Relaxed surfaces of ThCu4Ag (F-43m)

Miller indices refer to the conventional cell with roughly a = 7.2 Å. A slab's termination, or an adsorbate's site, needn't be the most stable one. Unless it was free, the lattice is the bulk crystal's, which may come from another functional.

A (311) slab (4 Ag, 16 Cu and 4 Th atoms), relaxed in RPBE with the first 13 atoms held:
24
Lattice="5.2079 0 0 -2.6039 8.6363 0 0 0 23.6738" pbc="T T F"
Cu 0.001 0.037 6.817
Th 2.603 3.952 7.492
Cu -0.002 2.369 7.711
Cu -1.297 6.667 7.692
Cu 1.298 6.667 7.693
Ag 2.605 0.755 7.891
Cu 0 4.733 8.781
Th 0 0 9.617
Cu 1.321 2.742 9.907
Cu 3.887 2.742 9.907
Cu 0 7.055 9.875
Ag 2.604 5.496 10.173
Cu 2.604 0.808 11.001
Th 0 4.704 11.836
Cu 2.603 3.082 12.103
Cu -1.31 7.462 12.122
Cu 1.309 7.464 12.123
Ag 0.001 1.529 12.425
Cu 2.603 5.525 13.337
Th 2.604 0.815 14.058
Cu 2.606 7.872 14.217
Cu 1.263 3.567 14.257
Cu 3.943 3.568 14.258
Ag -0.002 6.247 14.482

A (311) slab (4 Ag, 16 Cu and 4 Th atoms), relaxed in RPBE with the first 13 atoms held:
24
Lattice="5.2079 0 0 -2.6039 8.6363 0 0 0 23.6738" pbc="T T F"
Ag -0.002 6.257 6.689
Cu 1.263 3.576 6.912
Cu 3.944 3.577 6.911
Cu 2.606 7.889 6.955
Th 2.604 0.829 7.135
Cu 2.603 5.535 7.822
Ag 0 1.57 8.781
Cu -1.321 7.453 9.046
Cu 1.321 7.453 9.046
Cu 2.604 3.129 9.078
Th 0 4.711 9.336
Cu 2.604 0.808 10.173
Ag 2.604 5.496 11.001
Cu 1.342 2.791 11.286
Cu 3.866 2.789 11.287
Cu 0.001 7.044 11.299
Th 0.001 0.025 11.581
Cu 0 4.748 12.482
Ag 2.606 0.781 13.301
Cu -0.001 2.385 13.479
Cu -1.297 6.697 13.498
Cu 1.299 6.697 13.497
Th 2.604 3.979 13.714
Cu 0.002 0.06 14.378

A (311) slab with C added as an adsorbate (4 Ag, 1 C, 16 Cu and 4 Th atoms), relaxed in RPBE with the first 13 atoms held:
25
Lattice="5.2079 0 0 -2.6039 8.6363 0 0 0 23.6738" pbc="T T F"
Cu 0.001 0.037 6.817
Th 2.603 3.952 7.492
Cu -0.002 2.369 7.711
Cu -1.297 6.667 7.692
Cu 1.298 6.667 7.693
Ag 2.605 0.755 7.891
Cu 0 4.733 8.781
Th 0 0 9.617
Cu 1.321 2.742 9.907
Cu 3.887 2.742 9.907
Cu 0 7.055 9.875
Ag 2.604 5.496 10.173
Cu 2.604 0.808 11.001
Th 0.002 4.751 11.852
Cu 2.609 3.165 12.09
Ag -0.008 1.624 12.206
Cu -1.315 7.47 12.175
Cu 1.319 7.463 12.167
Cu 2.626 5.577 13.531
Th 2.559 0.96 14.17
Cu 2.576 8.211 14.234
Cu 4.001 3.437 14.329
Cu 1.257 3.509 14.341
Ag 0.029 6.236 14.52
C 0.043 1.771 14.561
